Relaxed structures from a DFT study of a single Cu adatom on Rh(111)

They can include metastable forms and reference structures, such as a clean host or a free molecule. Learned potentials proposed many of the starting structures, and made any amorphous part.

A clean slab (Rh64, net moment 0.5 μB), relaxed in r2SCAN+rVV10 with the first 32 atoms held:
64
Lattice="10.7147 0 0 5.3573 9.2792 0 0 0 22.1" pbc="T T F"
Rh 1.339 0.773 2
Rh 4.018 0.773 2
Rh 6.697 0.773 2
Rh 9.375 0.773 2
Rh 2.679 3.093 2
Rh 5.357 3.093 2
Rh 8.036 3.093 2
Rh 10.715 3.093 2
Rh 4.018 5.413 2
Rh 6.697 5.413 2
Rh 9.375 5.413 2
Rh 12.054 5.413 2
Rh 5.357 7.733 2
Rh 8.036 7.733 2
Rh 10.715 7.733 2
Rh 13.393 7.733 2
Rh 2.679 1.546 4.187
Rh 5.357 1.546 4.187
Rh 8.036 1.546 4.187
Rh 10.715 1.546 4.187
Rh 4.018 3.866 4.187
Rh 6.697 3.866 4.187
Rh 9.375 3.866 4.187
Rh 12.054 3.866 4.187
Rh 5.357 6.186 4.187
Rh 8.036 6.186 4.187
Rh 10.715 6.186 4.187
Rh 13.393 6.186 4.187
Rh 6.697 8.506 4.187
Rh 9.375 8.506 4.187
Rh 12.054 8.506 4.187
Rh 14.733 8.506 4.187
Rh 0 0 6.34
Rh 2.679 0 6.34
Rh 5.357 0 6.34
Rh 8.036 0 6.34
Rh 1.339 2.32 6.34
Rh 4.018 2.32 6.34
Rh 6.697 2.32 6.34
Rh 9.375 2.32 6.34
Rh 2.679 4.64 6.34
Rh 5.357 4.64 6.34
Rh 8.036 4.64 6.34
Rh 10.715 4.64 6.34
Rh 4.018 6.959 6.34
Rh 6.697 6.959 6.34
Rh 9.375 6.959 6.34
Rh 12.054 6.959 6.34
Rh 1.339 0.773 8.498
Rh 4.018 0.773 8.498
Rh 6.697 0.773 8.498
Rh 9.375 0.773 8.498
Rh 2.679 3.093 8.498
Rh 5.357 3.093 8.498
Rh 8.036 3.093 8.498
Rh 10.715 3.093 8.498
Rh 4.018 5.413 8.498
Rh 6.697 5.413 8.498
Rh 9.375 5.413 8.498
Rh 12.054 5.413 8.498
Rh 5.357 7.733 8.498
Rh 8.036 7.733 8.498
Rh 10.715 7.733 8.498
Rh 13.393 7.733 8.498

A clean slab (Rh64), relaxed in PBEsol with the first 32 atoms held:
64
Lattice="10.692 0 0 5.346 9.2596 0 0 0 22.0534" pbc="T T F"
Rh 1.337 0.772 1.996
Rh 4.01 0.772 1.996
Rh 6.683 0.772 1.996
Rh 9.355 0.772 1.996
Rh 2.673 3.087 1.996
Rh 5.346 3.087 1.996
Rh 8.019 3.087 1.996
Rh 10.692 3.087 1.996
Rh 4.01 5.401 1.996
Rh 6.683 5.401 1.996
Rh 9.355 5.401 1.996
Rh 12.028 5.401 1.996
Rh 5.346 7.716 1.996
Rh 8.019 7.716 1.996
Rh 10.692 7.716 1.996
Rh 13.365 7.716 1.996
Rh 2.673 1.543 4.178
Rh 5.346 1.543 4.178
Rh 8.019 1.543 4.178
Rh 10.692 1.543 4.178
Rh 4.01 3.858 4.178
Rh 6.683 3.858 4.178
Rh 9.355 3.858 4.178
Rh 12.028 3.858 4.178
Rh 5.346 6.173 4.178
Rh 8.019 6.173 4.178
Rh 10.692 6.173 4.178
Rh 13.365 6.173 4.178
Rh 6.683 8.488 4.178
Rh 9.355 8.488 4.178
Rh 12.028 8.488 4.178
Rh 14.702 8.488 4.178
Rh 0 0 6.322
Rh 2.673 0 6.322
Rh 5.346 0 6.322
Rh 8.019 0 6.322
Rh 1.337 2.315 6.322
Rh 4.01 2.315 6.322
Rh 6.683 2.315 6.322
Rh 9.356 2.315 6.322
Rh 2.673 4.63 6.322
Rh 5.346 4.63 6.322
Rh 8.019 4.63 6.322
Rh 10.692 4.63 6.322
Rh 4.01 6.945 6.322
Rh 6.683 6.945 6.322
Rh 9.356 6.945 6.322
Rh 12.028 6.945 6.322
Rh 1.337 0.772 8.47
Rh 4.01 0.772 8.47
Rh 6.683 0.772 8.47
Rh 9.355 0.772 8.47
Rh 2.673 3.087 8.47
Rh 5.346 3.087 8.47
Rh 8.019 3.087 8.47
Rh 10.692 3.087 8.47
Rh 4.01 5.401 8.47
Rh 6.683 5.401 8.47
Rh 9.355 5.401 8.47
Rh 12.028 5.401 8.47
Rh 5.346 7.716 8.47
Rh 8.019 7.716 8.47
Rh 10.692 7.716 8.47
Rh 13.365 7.716 8.47

A clean slab (Rh64), relaxed in RPBE with the first 32 atoms held:
64
Lattice="10.9002 0 0 5.4501 9.4399 0 0 0 22.4828" pbc="T T F"
Rh 1.363 0.787 2.035
Rh 4.088 0.787 2.035
Rh 6.813 0.787 2.035
Rh 9.538 0.787 2.035
Rh 2.725 3.147 2.035
Rh 5.45 3.147 2.035
Rh 8.175 3.147 2.035
Rh 10.9 3.147 2.035
Rh 4.088 5.507 2.035
Rh 6.813 5.507 2.035
Rh 9.538 5.507 2.035
Rh 12.263 5.507 2.035
Rh 5.45 7.867 2.035
Rh 8.175 7.867 2.035
Rh 10.9 7.867 2.035
Rh 13.625 7.867 2.035
Rh 2.725 1.573 4.26
Rh 5.45 1.573 4.26
Rh 8.175 1.573 4.26
Rh 10.9 1.573 4.26
Rh 4.088 3.933 4.26
Rh 6.813 3.933 4.26
Rh 9.538 3.933 4.26
Rh 12.263 3.933 4.26
Rh 5.45 6.293 4.26
Rh 8.175 6.293 4.26
Rh 10.9 6.293 4.26
Rh 13.625 6.293 4.26
Rh 6.813 8.653 4.26
Rh 9.538 8.653 4.26
Rh 12.263 8.653 4.26
Rh 14.988 8.653 4.26
Rh 0 0 6.439
Rh 2.725 0 6.439
Rh 5.45 0 6.439
Rh 8.175 0 6.439
Rh 1.363 2.36 6.439
Rh 4.088 2.36 6.439
Rh 6.813 2.36 6.439
Rh 9.538 2.36 6.439
Rh 2.725 4.72 6.439
Rh 5.45 4.72 6.439
Rh 8.175 4.72 6.439
Rh 10.9 4.72 6.439
Rh 4.088 7.08 6.439
Rh 6.813 7.08 6.439
Rh 9.538 7.08 6.439
Rh 12.263 7.08 6.439
Rh 1.363 0.787 8.631
Rh 4.088 0.787 8.631
Rh 6.813 0.787 8.631
Rh 9.538 0.787 8.631
Rh 2.725 3.147 8.631
Rh 5.45 3.147 8.631
Rh 8.175 3.147 8.631
Rh 10.9 3.147 8.631
Rh 4.088 5.507 8.631
Rh 6.813 5.507 8.631
Rh 9.538 5.507 8.631
Rh 12.263 5.507 8.631
Rh 5.45 7.867 8.631
Rh 8.175 7.867 8.631
Rh 10.9 7.867 8.631
Rh 13.625 7.867 8.631
